Relaxed point defects in Y2Mo3O12 (Pba2)

Each is one defect in a periodic cell, named by the atoms that it adds and removes. Nearby atoms may have rearranged, and its site needn't be the most stable one. Unless it was free, the lattice is the bulk crystal's, which may come from another functional.

N in place of one O atom (Mo12NO47Y8, charge +1), loosely relaxed in r2SCAN:
68
Lattice="10.3194 0 0 0 10.3525 0 0 0 10.6012" pbc="T T T"
Y 10.234 8.414 0.007
Y 5.324 3.214 0.052
Y 5.189 7.139 0.113
O 1.191 4.028 0.19
O 6.381 1.159 0.278
O 9.182 6.352 0.322
O 1.635 6.914 0.308
O 3.876 5.139 0.413
O 4.054 9.179 0.415
O 1.369 10.289 0.374
O 3.607 1.71 0.506
O 8.746 3.472 0.508
O 6.846 8.616 0.494
O 9.043 0.062 0.579
O 6.52 5.246 0.577
Mo 2.142 5.329 0.858
Mo 3.052 0.132 1.021
Mo 7.309 10.226 1.026
Mo 8.246 5.062 1.053
O 0.252 2.024 2.276
O 5.525 3.122 2.325
O 10.093 8.275 2.286
O 4.92 7.161 2.388
O 1.974 5.34 2.599
O 3.07 0.133 2.776
O 8.383 5.111 2.801
O 7.102 10.247 2.761
Mo 10.24 2.113 3.995
Mo 5.14 3.029 4.03
Mo 10.317 8.209 4.025
Mo 5.129 7.316 4.122
O 3.494 3.596 4.284
O 8.603 1.608 4.365
O 1.597 8.782 4.434
O 5.181 1.317 4.576
O 0.079 3.824 4.556
O 10.289 6.499 4.618
O 6.718 6.734 4.564
O 5.036 9.045 4.602
O 1.102 1.133 4.83
Y 1.928 5.174 4.775
O 9.052 9.132 4.811
O 6.342 3.963 4.901
O 3.825 6.433 4.926
Y 3.142 0.078 5.045
Y 7.064 10.321 5.049
Y 8.363 5.127 5.089
O 3.188 1.75 6.57
O 3.083 8.793 6.708
O 7.021 1.315 6.822
O 8.621 3.673 6.767
O 6.892 8.877 6.772
O 8.453 6.487 6.856
N 2.153 4.524 6.99
O 1.827 5.9 7.084
Mo 7.832 2.509 7.829
Mo 2.662 2.922 7.796
Mo 2.486 7.574 7.805
Mo 7.65 7.707 7.843
O 1.175 8.319 8.651
O 9.035 1.71 8.833
O 1.428 2.151 8.784
O 6.419 6.947 8.846
O 3.978 3.282 8.874
O 6.7 3.334 8.895
O 3.718 7.203 8.943
O 8.809 8.516 8.899
Y 0.077 1.958 10.58

N in place of one O atom (Mo12NO47Y8, charge +3), loosely relaxed in r2SCAN:
68
Lattice="10.3194 0 0 0 10.3525 0 0 0 10.6012" pbc="T T T"
Y 10.138 1.965 0.122
O 1.204 3.843 0.148
O 9.206 6.3 0.24
O 3.935 9.195 0.169
Y 5.501 3.274 0.303
O 3.861 4.947 0.302
O 1.437 0.097 0.433
O 1.627 6.737 0.444
O 8.949 0.05 0.54
O 6.71 8.614 0.489
O 6.156 1.111 0.585
O 8.482 3.437 0.575
Mo 3.173 0.282 0.71
O 6.484 5.318 0.701
Mo 2.157 5.14 0.899
Mo 8.236 5.117 1.079
Mo 7.248 10.157 1.099
O 4.864 7.189 2.222
O 9.956 8.331 2.227
O 3.411 0.476 2.405
O 0.162 2.128 2.384
O 5.029 3.197 2.481
O 2.083 5.023 2.645
O 8.501 5.156 2.792
O 7.214 10.095 2.835
Mo 5.176 7.299 3.944
Mo 0.042 8.243 3.929
Mo 0.03 2.155 4.14
O 1.698 8.819 4.148
Mo 5.033 3.045 4.238
O 6.774 6.715 4.365
O 0.017 6.524 4.46
O 5.089 9.023 4.464
O 8.783 1.537 4.589
O 5.172 1.309 4.669
O 1.363 1.232 4.84
O 0.128 3.852 4.781
O 3.913 6.388 4.76
O 9.171 9.131 4.849
O 3.478 3.576 4.921
O 6.397 3.93 4.858
Y 1.948 5.292 4.909
Y 3.233 10.302 4.918
Y 8.398 5.189 5.09
Y 7.14 10.261 5.096
O 3.133 8.963 6.665
O 6.992 1.31 6.826
O 1.722 6.441 6.814
O 8.528 6.561 6.797
O 6.88 8.864 6.8
O 8.342 3.809 6.872
O 3.494 1.226 7.126
N 2.813 3.957 7.403
Mo 2.47 7.747 7.758
Mo 7.69 7.699 7.842
Mo 7.6 2.574 7.863
O 3.673 4.152 8.263
Mo 2.844 2.157 8.389
O 1.232 1.731 8.723
O 6.229 3.219 8.843
O 6.503 6.859 8.839
O 3.717 7.061 8.787
O 1.301 8.516 8.816
O 8.828 1.909 8.928
O 8.83 8.51 8.916
O 3.631 1.831 10.176
Y 5.103 7.071 10.551
Y 10.263 8.353 10.582

N in place of one O atom (Mo12NO47Y8, charge +2, atomic moments summing to 0.7 μB), loosely relaxed in r2SCAN:
68
Lattice="10.3194 0 0 0 10.3525 0 0 0 10.6012" pbc="T T T"
Y 10.173 1.961 0.104
Y 5.399 3.289 0.19
O 9.17 6.345 0.244
O 3.942 9.207 0.171
O 1.19 3.862 0.263
O 3.846 4.998 0.412
O 8.962 0.043 0.535
O 1.417 0.067 0.489
O 6.205 1.144 0.484
O 8.565 3.477 0.544
O 1.602 6.769 0.472
O 6.695 8.636 0.497
O 6.475 5.299 0.644
Mo 3.16 0.303 0.679
Mo 2.135 5.18 0.975
Mo 8.223 5.126 1.059
Mo 7.248 10.19 1.072
O 4.863 7.176 2.262
O 9.998 8.301 2.251
O 3.456 0.562 2.357
O 0.147 2.097 2.38
O 5.234 3.133 2.395
O 2.052 5.104 2.721
O 8.462 5.18 2.782
O 7.195 10.169 2.811
Mo 5.164 7.293 3.987
Mo 0.082 8.223 3.954
Mo 0.026 2.141 4.131
Mo 5.12 3.015 4.151
O 1.716 8.851 4.182
O 6.769 6.724 4.4
O 0.059 6.512 4.509
O 5.09 9.024 4.48
O 5.225 1.29 4.646
O 8.785 1.514 4.594
O 3.538 3.563 4.689
O 1.367 1.237 4.831
O 0.117 3.842 4.754
O 6.439 3.931 4.834
O 3.907 6.39 4.82
O 9.18 9.106 4.846
Y 1.984 5.205 5.039
Y 3.263 10.342 4.975
Y 8.414 5.192 5.08
Y 7.15 10.252 5.084
O 3.184 8.934 6.67
O 7.014 1.293 6.817
O 8.404 3.781 6.835
O 1.713 6.491 6.834
O 8.511 6.538 6.816
O 6.893 8.861 6.798
O 3.447 1.191 7.044
N 2.496 3.843 7.392
Mo 7.635 2.569 7.839
Mo 2.491 7.76 7.786
Mo 7.694 7.701 7.853
Mo 2.754 2.14 8.301
O 3.386 4.078 8.344
O 1.189 1.614 8.79
O 6.294 3.258 8.807
O 3.731 7.067 8.819
O 1.327 8.562 8.834
O 8.832 1.894 8.927
O 6.5 6.893 8.861
O 8.848 8.512 8.91
O 3.601 1.822 10.141
Y 5.09 7.08 10.582
Y 10.284 8.381 10.596

N in place of one O atom (Mo12NO47Y8, atomic moments summing to 0.7 μB), loosely relaxed in r2SCAN:
68
Lattice="10.3194 0 0 0 10.3525 0 0 0 10.6012" pbc="T T T"
Y 5.229 3.237 0.004
Y 5.086 7.116 0.009
Y 10.248 8.408 0.016
O 6.333 1.187 0.301
O 1.171 3.984 0.29
O 9.143 6.353 0.292
O 3.978 9.175 0.288
O 8.724 3.464 0.448
O 6.75 8.647 0.443
O 8.996 0.059 0.514
O 3.562 1.714 0.455
O 3.831 5.112 0.52
O 6.481 5.23 0.516
O 1.59 6.873 0.471
O 1.315 10.304 0.515
Mo 3.043 0.128 0.995
Mo 8.207 5.047 0.997
Mo 2.106 5.285 1.005
Mo 7.269 10.227 0.996
O 0.223 2.06 2.284
O 5.393 3.162 2.301
O 4.921 7.209 2.294
O 10.082 8.338 2.303
O 3.181 0.104 2.739
O 8.36 5.064 2.742
O 7.128 10.224 2.74
O 1.952 5.25 2.751
Mo 10.276 2.049 4.02
Mo 5.14 3.04 4.034
Mo 5.192 7.323 4.024
Mo 0.032 8.214 4.034
O 8.652 1.522 4.45
O 3.536 3.606 4.447
O 6.808 6.775 4.417
O 1.655 8.752 4.428
O 5.225 1.317 4.545
O 10.253 6.497 4.546
N 0.067 3.825 4.567
O 5.089 9.037 4.55
O 6.388 3.966 4.849
O 3.957 6.392 4.848
O 1.212 1.151 4.872
O 9.104 9.134 4.855
Y 3.218 0.035 5.036
Y 8.365 5.147 5.041
Y 1.967 5.236 5.049
Y 7.094 10.3 5.039
O 3.413 1.48 6.748
O 8.594 3.691 6.74
O 7.026 1.3 6.819
O 1.864 3.878 6.813
O 8.432 6.472 6.832
O 1.745 6.658 6.77
O 6.908 8.878 6.766
O 3.27 9.062 6.827
Mo 7.819 2.519 7.806
Mo 2.655 2.657 7.81
Mo 7.657 7.696 7.83
Mo 2.498 7.84 7.831
O 9.046 1.751 8.802
O 3.888 3.412 8.809
O 6.419 6.939 8.822
O 1.265 8.592 8.833
O 1.491 1.866 8.868
O 6.657 3.308 8.87
O 3.667 7.052 8.886
O 8.826 8.476 8.893
Y 0.061 1.932 10.584

N in place of one O atom (Mo24NO95Y16, charge -1), loosely relaxed in r2SCAN:
136
Lattice="10.3194 10.3525 0 10.3194 -10.3525 0 10.3194 0 -10.6012" pbc="T T T"
Y 15.402 -3.239 -10.588
Y 25.738 -3.24 -10.59
Y 20.569 -1.935 -10.587
Y 20.712 1.934 -10.586
Y 15.53 3.233 -10.568
Y 25.887 3.232 -10.573
Y 20.569 8.408 -10.591
Y 20.71 -8.4 -10.511
O 21.82 -6.332 -10.305
O 19.458 -3.969 -10.315
O 14.305 -1.197 -10.302
O 24.626 -1.185 -10.287
O 16.653 1.178 -10.275
O 26.975 1.177 -10.29
O 21.815 3.986 -10.281
O 19.466 6.352 -10.283
O 27.396 -1.723 -10.154
O 19.03 -6.862 -10.137
O 24.488 -5.224 -10.1
O 16.786 -5.11 -10.111
O 22.239 -3.446 -10.149
O 17.072 -1.711 -10.137
O 11.646 -0.084 -10.091
O 21.964 -0.057 -10.074
O 29.633 0.035 -10.089
O 19.317 0.055 -10.072
O 13.881 1.697 -10.136
O 24.211 1.706 -10.123
O 19.05 3.464 -10.126
O 24.475 5.114 -10.071
O 16.805 5.231 -10.069
O 22.235 6.878 -10.135
Mo 18.511 -5.272 -9.612
Mo 22.763 -5.031 -9.606
Mo 17.594 -0.129 -9.584
Mo 27.911 -0.139 -9.601
Mo 13.365 0.106 -9.598
Mo 23.688 0.122 -9.586
Mo 18.527 5.047 -9.583
Mo 22.753 5.295 -9.585
O 15.715 -7.192 -8.281
O 15.256 -3.162 -8.29
O 20.403 -2.005 -8.297
O 10.552 2.002 -8.314
O 20.873 2.017 -8.284
O 15.725 3.156 -8.283
O 15.251 7.199 -8.295
O 20.409 8.313 -8.294
O 18.615 -5.228 -7.874
O 22.653 -5.04 -7.865
O 27.77 -0.135 -7.86
O 13.509 0.08 -7.858
O 17.46 -0.116 -7.84
O 23.82 0.105 -7.842
O 18.664 5.064 -7.838
O 22.617 5.281 -7.841
Mo 15.447 -7.311 -6.55
Mo 15.507 -3.045 -6.553
Mo 10.352 -2.151 -6.561
Mo 20.662 -2.118 -6.562
Mo 20.612 2.131 -6.553
Mo 15.504 7.312 -6.558
Mo 10.28 2.117 -6.536
Mo 15.474 3.039 -6.549
O 11.967 -1.612 -6.156
O 22.274 -1.56 -6.155
O 13.833 -6.758 -6.145
O 20.564 -3.83 -6.056
O 17.111 -3.605 -6.148
O 8.616 1.581 -6.116
O 18.998 1.578 -6.15
O 13.872 3.603 -6.143
O 17.111 6.737 -6.142
O 15.537 -9.034 -6.038
O 10.257 -3.872 -6.039
O 15.413 -1.324 -6.039
O 15.548 1.316 -6.04
N 10.375 3.805 -6.042
O 20.707 3.852 -6.04
O 15.415 9.033 -6.04
O 14.25 6.391 -5.762
O 16.689 -6.386 -5.737
O 14.253 -3.975 -5.742
O 9.101 -1.235 -5.745
O 19.411 -1.189 -5.748
O 11.589 1.194 -5.715
O 21.865 1.209 -5.741
O 16.729 3.955 -5.734
Y 18.749 -5.29 -5.574
Y 7.132 0.003 -5.563
Y 13.499 0.069 -5.557
Y 12.207 5.151 -5.573
Y 12.262 -5.138 -5.547
Y 17.406 -0.048 -5.545
Y 23.869 0.029 -5.547
Y 18.705 5.14 -5.544
O 12.06 6.627 -3.851
O 13.71 -8.893 -3.825
O 12.193 -6.478 -3.765
O 8.44 -3.873 -3.765
O 18.765 -3.896 -3.788
O 12.07 -3.708 -3.832
O 6.922 -1.459 -3.845
O 17.237 -1.487 -3.84
O 13.589 -1.295 -3.775
O 17.383 1.291 -3.762
O 13.777 1.464 -3.806
O 8.516 3.714 -3.768
O 18.903 3.706 -3.829
O 13.587 9.035 -3.775
O 7.002 1.291 -3.73
O 12.258 3.884 -3.724
Mo 12.964 -7.705 -2.761
Mo 17.985 -2.684 -2.787
Mo 7.66 -2.64 -2.777
Mo 12.819 -2.517 -2.775
Mo 18.157 2.519 -2.762
Mo 12.811 7.8 -2.786
Mo 7.792 2.506 -2.733
Mo 13.01 2.639 -2.748
O 14.208 -6.954 -1.772
O 6.415 -3.384 -1.784
O 16.744 -3.434 -1.788
O 11.578 -1.762 -1.783
O 9.049 1.752 -1.752
O 19.387 1.777 -1.756
O 11.573 8.55 -1.787
O 11.804 -8.475 -1.689
O 13.991 -3.291 -1.713
O 8.827 -1.855 -1.715
O 19.152 -1.905 -1.719
O 11.827 1.86 -1.692
O 6.63 3.286 -1.662
O 16.982 3.298 -1.707
O 14.243 3.39 -1.743
O 13.98 7.021 -1.718

Ge in place of one O atom (GeMo12O47Y8, charge -2), loosely relaxed in r2SCAN:
68
Lattice="10.3194 0 0 0 10.3525 0 0 0 10.6012" pbc="T T T"
Y 5.169 3.221 0.022
O 1.185 4.023 0.072
O 3.945 9.112 0.148
O 6.417 1.241 0.174
O 9.177 6.304 0.17
O 1.604 6.902 0.435
O 6.767 8.708 0.4
O 1.347 10.163 0.391
O 9.045 0.102 0.501
O 3.847 5.153 0.452
O 6.516 5.228 0.465
O 3.731 1.537 0.587
O 8.806 3.446 0.643
Mo 2.099 5.281 0.891
Mo 7.302 10.295 0.945
Mo 8.229 5.072 0.995
Mo 3.044 10.337 1.043
O 5.044 7.274 2.215
O 9.986 8.291 2.182
O 5.399 3.273 2.256
O 1.891 5.118 2.616
O 7.084 0.049 2.672
O 8.326 5.333 2.724
O 3.308 9.882 2.717
Ge 1.369 1.933 2.793
Mo 10.124 8.241 3.937
Mo 5.249 3.093 3.996
Mo 5.038 7.363 3.982
O 5.085 1.353 4.415
O 10.3 6.536 4.456
O 1.209 9.112 4.474
O 8.811 1.336 4.623
O 3.875 3.972 4.6
O 6.403 6.459 4.617
O 3.515 6.718 4.555
O 8.643 8.856 4.645
O 5.182 9.04 4.568
O 6.744 3.661 4.698
Mo 0.142 2.048 4.772
Y 1.859 5.093 4.942
Y 7.021 0.083 5.016
Y 2.962 0.22 4.963
O 10.259 3.942 4.951
Y 8.416 5.19 5.036
O 1.237 1.246 5.989
O 3.105 9.018 6.638
O 1.74 6.504 6.711
O 8.469 6.672 6.726
O 3.729 1.397 6.802
O 6.994 1.438 6.83
O 2.075 3.808 6.78
O 6.868 9.05 6.822
O 8.411 3.932 6.919
Mo 2.704 2.48 7.745
Mo 2.458 7.768 7.693
Mo 7.646 7.811 7.782
Mo 7.755 2.63 7.875
O 1.188 8.448 8.697
O 1.52 1.709 8.833
O 9.041 1.907 8.844
O 6.442 6.97 8.756
O 3.7 7.081 8.753
O 3.802 3.254 8.888
O 6.567 3.37 8.94
O 8.794 8.588 8.87
Y 5.103 7.137 10.544
Y 10.251 8.405 10.545
Y 0.169 1.901 10.564

Ge in place of one O atom (GeMo12O47Y8), loosely relaxed in r2SCAN:
68
Lattice="10.3194 0 0 0 10.3525 0 0 0 10.6012" pbc="T T T"
Y 5.208 3.247 0
O 1.326 6.496 0.117
Y 5.233 7.095 0.063
O 3.869 1.383 0.307
O 9.028 3.789 0.291
O 6.524 8.953 0.271
O 6.658 1.495 0.405
O 1.5 3.581 0.5
O 6.503 5.147 0.524
O 3.889 5.19 0.484
O 8.898 6.688 0.523
O 3.756 8.838 0.54
O 1.345 10.345 0.465
O 9.046 10.28 0.508
Mo 2.142 5.162 0.913
Mo 3.05 0.012 1.037
Mo 8.223 5.154 1.044
Mo 7.32 10.335 0.998
O 10.205 1.895 2.241
O 5.308 3.164 2.305
O 5.253 7.182 2.329
O 0.107 8.335 2.273
O 1.971 5.435 2.636
O 7.152 10.224 2.738
O 3.131 0.185 2.781
O 8.331 4.995 2.787
Mo 10.162 2.081 3.984
Mo 5.111 3.063 4.043
Mo 0.113 8.233 4.025
Mo 5.286 7.322 4.078
O 3.485 3.622 4.423
O 0.116 3.807 4.396
O 8.554 1.643 4.546
O 10.285 6.509 4.542
O 5.21 1.343 4.561
O 6.854 6.748 4.617
O 1.685 8.749 4.601
O 5.12 9.047 4.565
O 1.107 1.098 4.687
O 9.108 9.173 4.697
O 6.369 3.991 4.833
Y 1.949 5.218 4.85
O 3.952 6.399 4.751
Y 7.078 10.308 5.039
Y 3.191 0.138 5.072
Y 8.459 5.1 5.08
O 3.129 1.763 6.554
O 8.546 3.596 6.736
O 7.005 8.866 6.762
O 3.338 9.021 6.792
O 6.9 1.258 6.858
O 2.07 6.304 6.861
O 8.519 6.446 6.854
Ge 0.873 4.668 7.523
Mo 7.707 2.487 7.821
Mo 7.762 7.692 7.833
Mo 2.671 7.752 7.801
Mo 2.498 2.722 7.944
O 1.383 8.457 8.747
O 1.298 1.762 8.789
O 6.549 3.352 8.822
O 8.976 8.481 8.837
O 8.881 1.709 8.873
O 3.806 3.434 8.874
O 6.573 6.933 8.881
O 3.879 7.157 8.9
Y 10.303 1.893 10.58
Y 0.039 8.394 10.571

Ge in place of one O atom (GeMo12O47Y8, charge +2), loosely relaxed in r2SCAN:
68
Lattice="10.3194 0 0 0 10.3525 0 0 0 10.6012" pbc="T T T"
Y 5.084 7.127 0.017
O 6.435 1.304 0.106
O 1.403 6.514 0.112
O 9.012 6.459 0.304
O 3.681 1.598 0.358
O 8.81 3.523 0.377
O 6.45 5.203 0.38
O 6.62 8.755 0.449
O 8.997 10.326 0.447
O 1.272 0.067 0.535
O 3.807 5.088 0.547
O 3.803 9.053 0.565
O 1.276 3.636 0.694
Mo 8.165 5.073 0.933
Mo 7.249 10.317 0.895
Mo 2.076 5.183 1.023
Mo 2.989 0.16 1.085
O 0.217 8.193 2.135
O 5.427 3.147 2.244
O 5.007 7.135 2.313
O 7.153 0.142 2.649
O 8.256 5.085 2.677
O 1.952 5.601 2.728
O 3.007 0.366 2.839
Ge 9.712 1.183 3.319
Mo 0.222 8.308 3.865
Mo 5.141 3.084 3.973
Mo 5.254 7.343 4.026
O 9.414 9.698 4.22
O 3.527 3.659 4.349
O 6.891 6.845 4.41
O 1.831 8.708 4.399
O 0.128 4.03 4.509
O 5.123 9.094 4.477
O 5.219 1.38 4.558
O 10.12 6.745 4.592
O 8.637 1.749 4.677
O 6.386 4.005 4.812
Y 8.359 5.176 4.933
O 4.05 6.399 4.881
Y 7.064 0.036 4.952
Y 2.028 5.308 4.968
Y 3.283 0.064 5.109
Mo 0.032 2.504 5.489
O 1.111 1.123 5.692
O 1.686 3.621 6.533
O 7.285 8.818 6.479
O 8.852 3.354 6.62
O 1.8 6.573 6.777
O 3.393 8.971 6.781
O 6.878 1.219 6.888
O 3.571 1.442 6.901
O 8.289 6.161 6.915
Mo 7.712 7.629 7.72
Mo 7.741 2.437 7.78
Mo 2.599 2.615 7.755
Mo 2.569 7.795 7.8
O 6.626 3.405 8.706
O 6.353 7.217 8.74
O 8.956 8.325 8.744
O 8.882 1.627 8.823
O 1.393 1.87 8.794
O 3.684 3.543 8.757
O 1.375 8.654 8.767
O 3.686 7.027 8.908
Y 0 1.888 10.511
Y 5.175 3.266 10.527
Y 0.011 8.349 10.47

Ge in place of one O atom (GeMo12O47Y8, charge +4), loosely relaxed in r2SCAN:
68
Lattice="10.3194 0 0 0 10.3525 0 0 0 10.6012" pbc="T T T"
Y 10.272 1.89 0.027
Y 5.231 7.057 0.014
Y 10.148 8.353 0.01
Y 5.299 3.379 0.132
O 1.527 3.519 0.218
O 3.834 5.177 0.208
O 6.31 9.053 0.311
O 8.965 3.716 0.43
O 8.859 0.093 0.532
O 8.865 6.644 0.634
O 1.258 10.186 0.626
O 6.313 1.518 0.732
Mo 2.086 5.115 0.705
O 6.474 5.19 0.665
Mo 2.96 9.813 0.949
Mo 7.152 0.013 1.107
O 3.171 8.109 1.08
Mo 8.213 5.119 1.162
O 0.156 2.111 2.335
O 5.502 7.387 2.252
O 10.072 8.557 2.319
O 3.418 0.249 2.45
O 4.886 3.465 2.459
O 1.961 5.315 2.457
O 7.13 10.111 2.841
O 8.338 4.932 2.893
Mo 10.253 2.36 4.032
Mo 5.406 7.455 3.976
Mo 0.012 8.468 4.029
Mo 4.911 3.288 4.186
O 1.715 8.917 4.354
O 5.138 1.558 4.543
O 8.664 1.844 4.479
O 4.096 6.38 4.459
O 10.227 6.734 4.501
O 0.173 4.056 4.57
Y 1.971 5.723 4.622
O 6.955 6.949 4.59
O 5.073 9.142 4.599
O 6.244 4.158 4.848
Y 3.284 0.083 4.86
O 3.218 3.741 4.884
O 9.177 9.46 4.88
O 1.327 1.574 4.976
Y 7.1 0.111 5.112
Y 8.408 5.3 5.138
Ge 2.042 2.967 6.267
O 2.133 6.871 6.577
O 3.342 1.659 6.667
O 8.505 3.846 6.784
O 6.904 8.999 6.778
O 6.962 1.464 6.874
O 8.58 6.674 6.867
O 3.242 9.619 7.192
Mo 7.688 7.829 7.843
Mo 2.594 8.001 7.848
Mo 7.779 2.67 7.866
Mo 3.21 1.028 8.453
O 1.568 1.272 8.824
O 9.078 1.916 8.792
O 6.512 6.96 8.831
O 1.246 8.461 8.832
O 3.775 7.293 8.888
O 8.801 8.647 8.933
O 6.612 3.424 8.956
O 3.968 2.397 9.181
O 3.758 10.223 9.906
O 1.158 6.377 10.565

Ge in place of one O atom (GeMo12O47Y8, charge -1, atomic moments summing to 0.7 μB), loosely relaxed in r2SCAN:
68
Lattice="10.3194 0 0 0 10.3525 0 0 0 10.6012" pbc="T T T"
O 1.196 4.009 0.052
O 3.974 9.082 0.15
O 6.418 1.241 0.184
O 9.161 6.315 0.171
O 6.782 8.711 0.44
O 1.342 10.194 0.406
O 9.052 0.11 0.494
O 3.701 1.541 0.511
O 3.842 5.142 0.477
O 6.513 5.21 0.476
O 1.584 6.874 0.515
O 8.82 3.451 0.619
Mo 2.095 5.246 0.917
Mo 8.232 5.068 0.99
Mo 3.059 10.329 0.979
Mo 7.313 10.306 0.961
O 5.366 3.233 2.241
O 5.056 7.274 2.233
O 9.983 8.321 2.203
O 1.878 4.997 2.639
O 7.12 0.084 2.694
Ge 1.271 1.956 2.742
O 8.339 5.324 2.72
O 3.226 10.006 2.695
Mo 5.233 3.082 3.981
Mo 5.042 7.367 3.991
Mo 10.126 8.248 3.95
O 5.082 1.345 4.415
O 0.001 6.534 4.455
O 1.192 9.165 4.48
O 3.841 3.951 4.571
O 6.417 6.489 4.638
O 3.516 6.721 4.558
O 8.629 8.83 4.639
O 5.132 9.06 4.556
O 6.725 3.681 4.666
O 8.847 1.272 4.753
Mo 0.122 2.061 4.825
O 10.292 3.907 4.874
Y 6.995 0.057 5.034
Y 3.023 0.18 5.015
Y 1.898 5.161 4.979
Y 8.389 5.215 5.02
O 1.264 1.245 5.984
O 1.738 6.538 6.742
O 8.478 6.657 6.727
O 3.148 9.021 6.684
O 3.747 1.424 6.798
O 6.928 1.445 6.815
O 2.053 3.821 6.757
O 8.43 3.891 6.842
O 6.866 9.029 6.822
Mo 2.71 2.506 7.729
Mo 2.486 7.775 7.739
Mo 7.733 2.629 7.832
Mo 7.662 7.802 7.787
O 1.527 1.712 8.8
O 9.013 1.881 8.788
O 6.473 6.962 8.776
O 3.721 7.053 8.776
O 1.238 8.462 8.763
O 3.794 3.294 8.869
O 6.577 3.399 8.91
O 8.819 8.583 8.859
Y 0.135 1.909 10.481
Y 5.174 3.218 10.599
Y 5.135 7.11 10.554
Y 10.243 8.398 10.561

Ge in place of one O atom (GeMo12O47Y8, charge +1, atomic moments summing to 0.9 μB), loosely relaxed in r2SCAN:
68
Lattice="10.3194 0 0 0 10.3525 0 0 0 10.6012" pbc="T T T"
Y 5.172 7.157 0.001
O 9.068 6.413 0.116
O 1.299 3.812 0.225
O 6.478 1.412 0.262
O 3.684 1.581 0.254
O 3.849 9.027 0.267
O 3.87 5.165 0.392
O 1.498 6.729 0.412
O 1.289 0.023 0.479
O 6.494 5.177 0.485
O 9.035 0.107 0.55
O 8.861 3.526 0.63
O 6.665 8.881 0.601
Mo 3.044 0.084 0.905
Mo 2.147 5.193 0.92
Mo 8.223 5.141 0.969
Mo 7.307 0.089 1.068
O 5.123 3.157 2.239
O 10.184 8.27 2.19
O 5.111 7.151 2.276
O 3.191 0.09 2.645
O 2.052 5.065 2.66
O 8.345 5.453 2.685
O 7.234 0.333 2.809
Ge 0.369 2.332 3.217
Mo 10.196 8.231 3.939
Mo 5.217 3.041 3.986
Mo 5.093 7.312 4.017
O 0.051 3.874 4.396
O 5.109 1.331 4.523
O 6.786 3.627 4.528
O 0.041 6.533 4.53
O 8.653 8.833 4.496
O 5.157 9.058 4.468
O 1.231 9.163 4.533
O 1.558 1.688 4.556
O 3.559 6.699 4.58
O 3.881 3.902 4.727
O 6.459 6.454 4.702
Y 3.143 0.037 4.929
Y 8.415 5.197 4.947
Y 1.931 5.142 4.969
Y 7.027 10.35 5.11
Mo 10.241 2.195 5.602
O 9.103 0.888 5.792
O 1.499 3.532 6.632
O 8.751 3.499 6.561
O 3.205 8.926 6.632
O 3.345 1.345 6.783
O 1.889 6.37 6.843
O 8.478 6.443 6.8
O 6.914 8.877 6.761
O 6.707 1.406 6.926
Mo 2.539 2.545 7.751
Mo 7.729 2.548 7.763
Mo 2.577 7.72 7.751
Mo 7.736 7.711 7.792
O 3.729 3.43 8.687
O 6.678 3.544 8.741
O 1.397 1.726 8.806
O 8.864 1.764 8.847
O 3.854 7.106 8.789
O 1.357 8.464 8.78
O 8.924 8.563 8.772
O 6.582 6.992 8.898
Y 0.008 1.925 10.519
Y 5.177 3.291 10.509
Y 10.293 8.408 10.525

Ge in place of one O atom (GeMo12O47Y8, charge +3, atomic moments summing to 0.9 μB), loosely relaxed in r2SCAN:
68
Lattice="10.3194 0 0 0 10.3525 0 0 0 10.6012" pbc="T T T"
Y 10.145 1.991 0.082
O 1.146 6.38 0.114
Y 5.09 3.312 0.18
O 9.072 3.963 0.263
O 3.608 8.769 0.272
O 6.386 9.058 0.267
O 1.56 3.483 0.415
O 8.94 0.026 0.491
O 6.498 1.595 0.494
O 6.43 5.118 0.539
O 3.806 5.251 0.493
O 1.289 10.344 0.495
O 8.705 6.827 0.565
Mo 3.03 10.318 0.802
Mo 2.054 5.105 0.888
Mo 7.216 0.055 1.007
Mo 8.167 5.238 1.048
O 5.215 7.258 2.237
O 10.305 8.382 2.23
O 10.259 2.085 2.351
O 4.846 3.209 2.407
O 3.326 0.16 2.493
O 1.883 5.303 2.62
O 7.12 10.281 2.746
O 8.294 4.995 2.773
Mo 5.254 7.331 3.985
Mo 0.046 8.251 3.969
Mo 10.288 2.136 4.104
Mo 4.913 3.07 4.166
O 10.213 6.519 4.457
O 6.799 6.732 4.534
O 1.671 8.724 4.471
O 5.114 9.046 4.528
O 5.083 1.34 4.613
O 3.912 6.395 4.634
O 1.319 1.179 4.703
O 8.727 1.593 4.676
O 0.136 3.845 4.688
O 9.079 9.184 4.697
O 6.281 3.938 4.83
Y 1.89 5.331 4.809
O 3.378 3.612 4.865
Y 7.089 0.019 5.047
Y 8.381 5.153 5.027
Y 3.217 10.274 5.037
O 6.859 1.445 6.85
O 8.465 3.746 6.8
O 1.799 6.31 6.815
O 8.507 6.528 6.775
O 3.322 8.735 6.759
O 6.991 8.958 6.761
O 3.386 1.164 7.021
Ge 4.655 4.669 7.697
Mo 7.545 2.704 7.835
Mo 2.629 7.515 7.798
Mo 7.767 7.756 7.785
Mo 2.83 1.828 8.526
O 6.175 3.69 8.644
O 3.921 6.561 8.682
O 1.123 1.771 8.786
O 3.664 3.544 8.84
O 6.576 6.962 8.828
O 8.994 8.525 8.788
O 1.541 8.345 8.878
O 8.601 1.987 9.014
O 3.702 1.368 10.329
Y 5.221 7.098 10.592
Y 10.283 8.38 10.558
